Relaxed surfaces of Zn3Ti2O7 (Cmc21)

Miller indices refer to the conventional cell with roughly a = 18.2 Å, b = 5.3 Å, c = 5.3 Å. A slab's termination, or an adsorbate's site, needn't be the most stable one. Unless it was free, the lattice is the bulk crystal's, which may come from another functional.

A (110) slab (42 O, 12 Ti and 18 Zn atoms), relaxed in r2SCAN with the first 34 atoms held:
72
Lattice="5.225 0 0 0 9.4068 0 0 0 30.1256" pbc="T T F"
O 4.917 1.23 11.812
Ti 0.138 8.73 11.838
O 0.375 6.755 11.923
Zn 2.934 1.01 12.218
O 4.329 4.198 12.319
O 1.716 8.938 12.838
Zn 0.322 2.719 12.939
O 2.988 6.381 13.234
O 2.305 2.5 13.345
Ti 2.751 4.406 13.319
O 4.329 8.718 13.61
Zn 5.143 6.221 13.792
O 0.985 4.605 14.32
Ti 2.751 8.013 14.349
O 4.917 2.099 14.748
Zn 0.322 0.239 14.917
O 3.598 4.402 15.032
O 0.985 7.315 15.094
Zn 2.934 2.071 15.208
O 2.305 0.211 15.378
Ti 0.138 3.704 15.776
O 3.598 7.111 15.806
Zn 2.531 5.495 16.334
O 1.716 2.999 16.516
Ti 0.138 7.311 16.807
O 4.917 9.217 16.781
O 0.375 5.336 16.892
Zn 2.934 8.997 17.187
O 4.329 2.778 17.288
O 1.716 7.519 17.807
Zn 0.322 1.3 17.908
O 2.988 4.961 18.202
O 2.305 1.08 18.314
Ti 2.751 2.986 18.288
O 4.546 6.346 7.61
O 2.292 4.481 7.981
Zn 0.366 4.759 8.112
O 2.31 7.97 8.166
Ti 2.919 6.158 8.451
O 4.492 0.335 8.633
Zn 0.287 7.865 8.613
Ti 2.885 9.353 9.365
O 4.883 3.564 9.552
O 1.046 6.106 9.561
Zn 0.231 1.656 9.847
Zn 2.852 3.583 9.825
O 2.268 1.679 9.937
O 3.607 5.852 10.132
O 1.036 8.785 10.265
Ti 0.157 5.129 10.869
O 3.575 8.541 10.874
Zn 2.452 6.942 11.382
O 1.718 4.294 11.469
Zn 5.065 4.774 18.744
O 4.33 7.423 18.656
O 0.963 3.175 19.252
Ti 2.77 6.588 19.256
O 3.648 2.932 19.861
O 0.994 5.864 19.993
O 4.881 0.631 20.189
Zn 2.844 0.654 20.278
Zn 0.24 8.134 20.301
O 3.658 5.611 20.565
O 2.271 8.152 20.574
Ti 0.273 2.363 20.761
O 1.879 1.975 21.493
Zn 2.9 3.852 21.512
Ti 0.307 5.559 21.674
O 4.922 3.746 21.959
Zn 2.978 6.957 22.013
O 4.904 7.235 22.144
O 1.934 5.371 22.515

A (001) slab (56 O, 16 Ti and 24 Zn atoms), relaxed in r2SCAN with the first 40 atoms held:
96
Lattice="9.4068 0 0 2.8388 9.9377 0 0 0 25.1501" pbc="T T F"
Zn 0.347 1.214 10.777
Zn 1.766 6.182 10.777
Ti 2.864 3.198 10.997
Ti 8.664 4.229 10.997
Ti 4.284 8.167 10.997
Ti 10.083 9.197 10.997
Zn 3.849 0.361 11.181
Zn 6.329 2.339 11.181
O 1.232 4.314 11.234
Zn 5.268 5.329 11.181
Zn 7.749 7.308 11.181
O 2.652 9.282 11.234
O 1.963 1.741 11.844
O 8.66 2.515 11.844
O 3.382 6.71 11.844
O 10.08 7.484 11.844
O 7.037 0.26 12.575
O 3.569 3.937 12.575
O 8.456 5.228 12.575
O 4.988 8.906 12.575
O 4.068 0.766 13.164
O 6.357 2.8 13.164
O 5.488 5.735 13.164
O 7.777 7.769 13.164
Zn 1.073 3.755 13.39
Zn 2.492 8.724 13.39
Ti 2.162 0.74 13.609
Ti 7.962 1.771 13.609
Ti 3.582 5.709 13.609
Ti 9.381 6.74 13.609
O 0.187 0.655 13.847
Zn 4.497 2.63 13.793
Zn 6.978 4.608 13.793
O 1.607 5.624 13.847
Zn 5.916 7.599 13.793
Zn 8.397 9.577 13.793
O 2.166 2.454 14.456
O 8.864 3.228 14.456
O 3.585 7.422 14.456
O 10.283 8.196 14.456
O 3.141 3.848 7.427
O 10.025 9.627 7.512
O 10.235 5.595 7.553
O 3.703 0.624 7.7
O 0.318 0.413 7.834
O 6.207 2.27 7.848
O 7.737 7.615 7.812
O 5.676 5.248 7.903
Zn 1.126 3.746 7.97
Zn 11.793 8.558 8.003
O 3.846 7.247 8.119
Ti 7.745 1.334 8.168
Zn 4.331 2.436 8.219
Ti 3.887 5.343 8.171
Zn 8.139 9.502 8.178
O 8.721 3.092 8.311
Zn 5.994 7.149 8.439
Ti 2.027 0.714 8.456
Zn 7.01 4.02 8.454
Ti 9.303 6.78 8.453
O 1.807 2.328 9.263
O 10.651 7.709 9.363
O 7.545 0.987 9.938
O 3.64 4.844 9.91
O 8.632 5.894 9.885
O 5.096 9.611 9.896
O 8.223 9.17 10.334
O 4.406 2.172 10.353
O 5.841 7.104 10.421
O 6.779 4.113 10.461
O 8.635 5.997 15.035
O 5.278 9.694 15.05
O 7.155 1.007 15.098
O 3.824 4.612 15.097
O 6.638 4.31 15.72
O 6.018 7.241 15.709
O 4.445 2.165 16.042
O 8.262 9.185 16.004
Ti 2.634 3.127 16.12
Ti 10.241 9.015 16.115
Zn 6.404 2.44 16.244
Zn 5.209 5.527 16.222
Ti 8.607 4.404 16.446
Zn 3.779 0.318 16.531
O 1.296 4.438 16.535
Zn 7.847 7.257 16.516
Ti 4.431 8.304 16.456
O 12.075 9.439 16.528
Zn 9.537 1.356 16.876
Zn 2.01 6.185 16.869
O 1.954 1.872 17.114
O 10.148 7.587 17.113
O 8.223 2.693 17.166
O 3.822 6.652 17.169
O 8.138 5.619 17.566
O 5.462 9.084 17.594

A (010) slab (70 O, 20 Ti and 30 Zn atoms), relaxed in r2SCAN:
120
Lattice="5.225 0 0 0 18.09 0 0 0 26.8783" pbc="T T F"
O 3.664 1.442 7.475
O 3.664 16.648 7.475
O 4.529 7.304 7.574
O 2.321 9.045 7.599
O 4.529 10.786 7.574
O 4.825 3.827 7.694
O 4.825 14.263 7.694
O 2.221 5.626 8.108
Zn 0.301 9.045 8.053
O 2.221 12.464 8.108
Zn 2.572 0 8.189
Zn 2.923 3.8 8.174
Zn 0.225 5.62 8.2
Zn 0.225 12.47 8.2
Zn 2.923 14.29 8.174
Ti 5.09 2.04 8.279
Ti 5.09 16.05 8.279
Ti 2.891 7.371 8.358
Ti 2.891 10.719 8.358
O 0.607 0 8.572
O 1.759 2.538 9.105
O 1.759 15.552 9.105
O 1.09 7.684 9.45
O 1.09 10.406 9.45
O 4.388 2.356 9.967
O 4.388 15.734 9.967
O 3.564 7.627 10.092
O 3.564 10.463 10.092
O 3.092 0 10.204
O 4.903 5.405 10.172
O 4.903 12.685 10.172
Zn 5.179 0 10.539
Ti 2.655 1.909 10.742
Ti 2.655 16.181 10.742
Zn 0.398 3.738 10.852
Ti 0.163 7.218 10.903
Ti 0.163 10.872 10.903
Zn 0.398 14.352 10.852
Zn 2.491 9.045 11.033
Zn 3.112 5.569 11.09
Zn 3.112 12.521 11.09
O 2.373 3.766 11.371
O 2.373 14.324 11.371
O 1 1.384 11.63
O 0.334 9.045 11.639
O 1 16.706 11.63
O 1.626 6.613 11.932
O 1.626 11.477 11.932
O 3.555 1.477 12.461
O 3.555 16.613 12.461
O 4.212 6.614 12.592
O 4.212 11.476 12.592
O 4.971 3.74 12.747
O 4.971 14.35 12.747
O 2.967 9.045 12.976
Zn 2.5 0 13.313
Ti 0.071 1.886 13.26
Zn 2.955 3.576 13.327
Zn 2.955 14.514 13.327
Ti 0.071 16.204 13.26
Zn 0.342 5.469 13.552
Ti 2.684 7.159 13.619
Zn 5.113 9.045 13.566
Ti 2.684 10.931 13.619
Zn 0.342 12.621 13.552
O 0.354 0 13.902
O 2.358 5.305 14.131
O 2.358 12.785 14.131
O 1.6 2.431 14.286
O 1.6 15.659 14.286
O 0.942 7.568 14.418
O 0.942 10.522 14.418
O 4.238 2.432 14.946
O 4.238 15.658 14.946
O 2.946 0 15.239
O 3.613 7.661 15.248
O 3.613 10.429 15.248
O 4.986 5.279 15.508
O 4.986 12.811 15.508
Zn 5.104 0 15.846
Zn 0.499 3.476 15.788
Zn 0.499 14.614 15.788
Ti 2.775 1.827 15.975
Zn 3.011 5.307 16.026
Zn 3.011 12.783 16.026
Ti 2.775 16.263 15.975
Ti 0.042 7.136 16.137
Ti 0.042 10.953 16.137
Zn 2.566 9.045 16.339
O 2.291 3.64 16.707
O 0.48 9.045 16.674
O 2.291 14.45 16.707
O 0.952 1.418 16.787
O 0.952 16.672 16.787
O 1.775 6.689 16.911
O 1.775 11.401 16.911
O 3.703 1.361 17.428
O 3.703 16.729 17.428
O 4.371 6.507 17.773
O 4.371 11.583 17.773
O 3.219 9.045 18.306
Ti 0.279 1.674 18.521
Ti 0.279 16.416 18.521
Ti 2.477 7.005 18.599
Ti 2.477 11.085 18.599
Zn 2.837 3.425 18.678
Zn 0.31 5.245 18.704
Zn 5.184 9.045 18.689
Zn 0.31 12.845 18.704
Zn 2.837 14.665 18.678
Zn 2.914 0 18.825
O 4.833 3.419 18.77
O 4.833 14.671 18.77
O 2.213 5.218 19.185
O 2.213 12.872 19.185
O 4.933 0 19.279
O 1.916 1.741 19.304
O 1.916 16.349 19.304
O 1.051 7.603 19.403
O 1.051 10.487 19.403
